Relaxed structures: I4mm Pb2ZrTiO6(110) [perovskite (100)] on F-43m ZnSe(100)

1 cell of Pb2ZrTiO6(110) on 2 of ZnSe(100), with [1-1-1] along [001]; the film is strained by −0.7% and −3.7% in the plane and +3.0% along its normal. The learned potential PET-MAD placed the film on the substrate, for up to three pairs of terminations. DFT then relaxed up to 6 Å on each side of the interface, with the rest of the substrate held and the rest of the film rigid, and the same atoms of each slab alone.

The strained slab of I4mm Pb2ZrTiO6(110) [perovskite (100)] alone (30 O, 10 Pb, 5 Ti and 5 Zr atoms), relaxed in r2SCAN+rVV10:
50
Lattice="3.9914 3.9914 0 -3.9914 3.9914 0 0 0 32" pbc="T T F"
O 0.02 3.97 6.583
O 1.95 5.886 6.64
Zr 0.041 1.932 6.828
O -1.888 5.868 6.775
O 0.02 7.804 6.836
Ti 0.071 5.864 6.923
O -0.098 1.991 8.8
Pb -1.906 3.965 8.8
O 0.096 5.712 8.751
Pb 2.169 3.964 8.862
O -3.732 3.931 10.643
O 1.94 2.128 10.73
Ti 0.061 1.951 10.878
O -0.345 3.802 10.871
O 2.078 5.497 10.854
Zr 0.083 5.91 10.882
O 0.005 1.812 12.784
O -0.03 5.817 12.899
Pb -1.766 4.079 13.096
Pb 2.182 4.053 13.09
O -0.002 3.942 14.822
O -1.901 5.775 14.849
O 1.964 5.829 14.834
O -0.071 7.803 14.855
Zr 0.09 1.937 15.042
Ti 0.097 5.92 15.057
O 0.005 5.804 16.923
O -0.03 1.826 17.038
Pb -1.81 4.053 17.229
Pb 2.226 4.079 17.235
O -0.071 3.812 18.993
O -2.028 5.829 18.973
O 2.09 5.775 18.988
O -0.002 7.934 18.961
Ti 0.097 1.929 19.196
Zr 0.09 5.929 19.181
O 0.087 1.713 21.118
Pb 2.206 3.981 21.222
Pb -1.809 4.067 21.25
O -0.222 5.97 21.227
O -2.069 2.213 22.973
O 0.334 3.923 22.958
Zr 0.071 1.958 23.24
Ti 0.127 5.93 23.253
O 3.515 3.815 23.382
O -1.948 5.376 23.4
O 0.248 5.503 25.114
O -0.464 2.117 25.226
Pb -1.594 4.161 25.388
Pb 2.207 4.259 25.365

The interface (30 O, 10 Pb, 14 Se, 5 Ti, 14 Zn and 5 Zr atoms), relaxed in r2SCAN+rVV10:
78
Lattice="3.9914 3.9914 0 -3.9914 3.9914 0 0 0 51.84" pbc="T T F"
Zn 1.99 2.002 6.645
Se -0.246 1.996 6.768
Se 0.238 5.988 6.764
Zn -0.005 3.993 8.231
Zn 3.988 3.991 8.231
Se -2 4.002 9.66
Se 1.991 3.98 9.659
Zn -1.996 1.996 11.071
Zn 1.996 1.996 11.071
Se 0 1.996 12.483
Se 0 5.987 12.483
Zn 0 0 13.894
Zn 0 3.991 13.894
Se -1.996 3.991 15.305
Se 1.996 3.991 15.305
Zn -1.996 1.996 16.716
Zn 1.996 1.996 16.716
Se 0 1.996 18.127
Se 0 5.987 18.127
Zn 0 3.993 19.543
Zn -3.985 3.99 19.552
Se -1.986 3.99 20.936
Se 1.992 3.988 20.927
Zn -1.973 1.985 22.369
Zn 1.992 2 22.374
Se 0.014 6.124 23.745
Se 0.008 1.852 23.779
Zn -0.097 3.993 24.775
O -0.488 4.066 26.624
Pb -2.103 2.217 26.824
Pb 2.187 2.199 26.835
O 0.047 7.598 26.896
O 1.936 4.246 28.537
O 0.248 1.853 28.621
O -2.151 3.426 28.822
Zr -0.068 3.961 28.82
Ti 3.947 4.009 28.754
O -0.607 5.925 28.792
O 3.782 3.854 30.723
O -0.108 3.842 30.822
Pb -1.961 2.077 30.943
Pb 2.056 2.077 30.904
O -0.199 1.976 32.746
O -2.032 3.875 32.719
O -0.145 5.84 32.731
O 1.829 3.806 32.751
Zr 3.946 3.967 32.938
Ti -0.054 3.974 32.954
O -0.17 3.882 34.82
O 3.835 3.847 34.935
Pb -1.921 2.067 35.125
Pb 2.096 2.111 35.132
O -0.145 1.849 36.87
O -2.162 3.806 36.89
O 1.96 3.875 36.858
O -0.199 5.967 36.885
Zr -0.045 3.967 37.077
Ti 3.938 3.974 37.093
O 3.821 3.882 38.959
O -0.157 3.847 39.073
Pb -1.895 2.111 39.27
Pb -1.921 6.059 39.264
O -2.023 4.002 41.006
O -0.041 5.869 40.995
O -0.267 2.001 41.1
O 1.839 3.781 41.058
Ti -0.031 3.992 41.105
Zr 3.958 3.971 41.084
O -0.137 3.961 43.12
O 3.898 3.913 43.171
Pb -1.867 2.009 43.305
Pb 2.002 2.052 43.4
Ti -0.007 7.951 45.004
O -0.095 1.91 45.094
Zr -0.03 4.01 45.11
O 1.99 3.958 45.144
O -2.138 3.966 45.203
O -0.112 6.042 45.203

The strained slab of I4mm Pb2ZrTiO6(110) [perovskite (100)] alone (30 O, 10 Pb, 5 Ti and 5 Zr atoms), relaxed in r2SCAN+rVV10:
50
Lattice="3.9914 3.9914 0 -3.9914 3.9914 0 0 0 32" pbc="T T F"
Pb -1.737 2.023 6.808
Pb 2.05 2.267 6.832
O 0.057 3.487 6.784
O 3.553 4.094 6.896
O 0.261 6.004 8.615
O -2.184 4.324 8.653
O 1.918 3.401 8.843
Zr -0.061 4.014 8.801
Ti 3.958 3.988 8.777
O -0.646 1.869 8.871
O 3.802 3.859 10.758
Pb -1.889 2.077 10.941
Pb 2.003 2.153 10.911
O -0.135 3.82 10.856
O -2.032 3.872 12.748
O -0.2 1.973 12.775
O 1.829 3.803 12.78
O -0.145 5.837 12.76
Ti -0.054 3.971 12.983
Zr 3.946 3.964 12.967
O -0.171 3.879 14.849
O 3.834 3.843 14.964
Pb -1.922 2.064 15.154
Pb 2.096 2.108 15.161
O -0.145 1.846 16.898
O -2.163 3.803 16.919
O 1.959 3.872 16.887
O -0.199 5.964 16.914
Zr -0.046 3.964 17.106
Ti 3.937 3.971 17.122
O 3.821 3.879 18.988
O -0.157 3.843 19.102
Pb -1.896 2.108 19.299
Pb -1.922 6.055 19.293
O -2.023 3.998 21.035
O -0.042 5.866 21.024
O -0.268 1.997 21.129
O 1.839 3.777 21.087
Ti -0.031 3.989 21.134
Zr 3.957 3.968 21.113
O -0.137 3.957 23.149
O 3.898 3.91 23.2
Pb -1.868 2.005 23.334
Pb 2.001 2.048 23.429
Ti -0.007 7.948 25.032
O -0.096 1.907 25.123
Zr -0.031 4.007 25.139
O -2.138 3.962 25.232
O 1.99 3.955 25.173
O -0.113 6.038 25.232

The interface (30 O, 10 Pb, 14 Se, 5 Ti, 14 Zn and 5 Zr atoms), relaxed in r2SCAN+rVV10:
78
Lattice="3.9914 3.9914 0 -3.9914 3.9914 0 0 0 56" pbc="T T F"
Se -0.01 1.993 7.419
Zn -0.003 0.492 9.145
Zn 0 3.499 9.142
Se -1.997 3.993 10.463
Se 1.991 3.994 10.466
Zn -1.974 5.989 11.893
Zn 1.976 5.99 11.894
Se 0 1.996 13.299
Se 0 5.987 13.299
Zn 0 0 14.71
Zn 0 3.991 14.71
Se -1.996 3.991 16.122
Se 1.996 3.991 16.122
Zn -1.996 1.996 17.533
Zn 1.996 1.996 17.533
Se 0 1.996 18.944
Se 0 5.987 18.944
Zn 0 0 20.355
Zn 0 3.991 20.355
Se 1.996 3.98 21.748
Se -1.997 3.992 21.769
Zn 1.996 2.016 23.179
Zn 1.99 5.96 23.152
Se -0.013 1.955 24.579
Se 0.007 5.939 24.587
Zn -3.508 3.925 25.89
Zn -0.498 3.914 25.904
Se -2.01 4.216 27.606
O 2.005 4.313 29.66
O 0.107 2.357 29.82
Zr -1.944 2.354 30.025
O -0.064 6.373 30.027
Ti 1.991 2.494 30.151
O -1.97 4.46 30.387
Pb 0.142 0.416 32.039
O -1.921 2.15 32.01
O 1.873 2.699 31.96
Pb 0.003 4.511 32.035
O -1.818 4.338 33.826
O 0.037 6.635 33.866
O -0.088 2.083 34.056
Ti -1.948 2.401 34.07
Zr 2.016 2.483 34.086
O 1.6 4.478 34.164
O -2.068 2.407 35.989
O 1.937 2.371 36.104
Pb 0.198 0.636 36.301
Pb 0.172 4.583 36.295
O 0.062 2.4 38.028
O 1.949 4.365 38.039
O -2.097 4.492 38.054
O -0.069 6.322 38.06
Zr -1.943 2.491 38.247
Ti 2.04 2.499 38.262
O 1.923 2.407 40.128
O -2.055 2.371 40.243
Pb 0.172 0.592 40.433
Pb 0.198 4.627 40.44
O -0.069 2.331 42.198
O -2.043 4.365 42.178
O 1.894 4.492 42.193
O 0.062 6.391 42.166
Ti -1.952 2.499 42.401
Zr 2.048 2.491 42.386
O -2.168 2.488 44.323
O 2.089 2.179 44.432
Pb 0.101 4.608 44.427
Pb 0.186 0.593 44.455
O 0.042 2.736 46.163
O 2.324 4.324 46.178
Zr -1.923 2.473 46.445
Ti 2.049 2.529 46.458
O -2.496 4.445 46.605
O -0.066 5.917 46.587
O 1.623 2.649 48.319
O -1.763 1.938 48.431
Pb 0.281 0.807 48.593
Pb 0.379 4.608 48.57
